Relaxed surfaces of SnS6 (P-1)

Miller indices refer to the conventional cell with roughly a = 6.3 Å, b = 6.3 Å, c = 31.4 Å, alpha = 92.7°, beta = 84.4°, gamma = 119.9°. A slab's termination, or an adsorbate's site, needn't be the most stable one. Unless it was free, the lattice is the bulk crystal's, which may come from another functional.

A (001) slab (36 S and 6 Sn atoms), relaxed in r2SCAN+rVV10:
42
Lattice="6.3 0 0 -3.1501 5.4863 0 0 0 42.5145" pbc="T T F"
S 1.049 1.824 7.14
S -2.102 3.662 7.14
S 1.057 5.484 7.141
Sn 0.003 0 8.621
Sn 3.152 1.827 8.604
Sn 0 3.657 8.604
S -1.051 1.834 10.079
S 2.099 3.647 10.078
S -1.042 5.484 10.08
S 0.043 0.028 13.123
S 4.29 0.05 13.11
S 3.747 3.523 13.204
S 0.518 5.348 15.068
S 4.279 3.256 15.179
S 0.033 3.353 15.271
S -0.134 0.782 17.755
S 1.921 0.86 17.811
S 2.506 4.28 17.985
S 2.496 0.701 19.786
S 1.923 4.134 19.96
S -0.132 4.201 20.005
S 0.035 1.656 22.509
S 4.281 1.723 22.555
S -2.592 5.155 22.728
S 3.697 1.576 24.529
S -2.017 4.997 24.703
S 0.037 5.075 24.76
S -0.129 2.504 27.243
S 1.924 2.6 27.335
S 5.685 0.508 27.447
S 2.456 2.333 29.31
S 3.01 0.342 29.392
S 5.063 0.32 29.405
S 0.945 0.372 32.434
S 4.105 2.209 32.437
S 0.954 4.023 32.435
Sn 3.051 0.37 33.894
Sn -0.097 2.199 33.911
Sn 3.051 4.03 33.911
S 5.146 0.372 35.373
S 2.005 2.195 35.375
S -1.146 4.032 35.374

A (001) slab (36 S and 6 Sn atoms), relaxed in r2SCAN+rVV10:
42
Lattice="6.3 0 0 -3.1501 5.4863 0 0 0 43.0528" pbc="T T F"
S 0.032 1.721 7.178
S 4.28 1.729 7.189
S -2.538 5.227 7.286
S 3.67 1.577 9.155
S -2.029 4.978 9.269
S 0.024 5.074 9.39
S -0.128 2.487 11.87
S 1.925 2.584 11.965
S 5.686 0.491 12.063
S 2.459 2.312 13.939
S 3.015 0.32 14.014
S 5.068 0.298 14.022
S 0.952 0.362 17.064
S 4.112 2.199 17.066
S 0.961 4.013 17.065
Sn 3.057 0.361 18.523
Sn -0.09 2.19 18.54
Sn 3.058 4.02 18.54
S 5.152 0.363 20.003
S 2.011 2.186 20.004
S -1.139 4.024 20.004
S 0.954 0.377 23.05
S 4.096 2.203 23.049
S 0.946 4.04 23.049
Sn 3.049 0.38 24.529
Sn -0.101 2.206 24.512
Sn 3.046 4.037 24.513
S 5.155 0.378 25.989
S 1.995 2.214 25.988
S -1.155 4.028 25.987
S 1.039 0.442 29.03
S 3.092 0.42 29.038
S 0.498 3.915 29.114
S 0.42 0.25 30.989
S 1.031 3.643 31.088
S 3.084 3.74 31.183
S 2.933 1.152 33.662
S 4.986 1.249 33.784
S -0.714 4.65 33.898
S 5.495 0.999 35.766
S -1.323 4.498 35.864
S 2.924 4.506 35.875
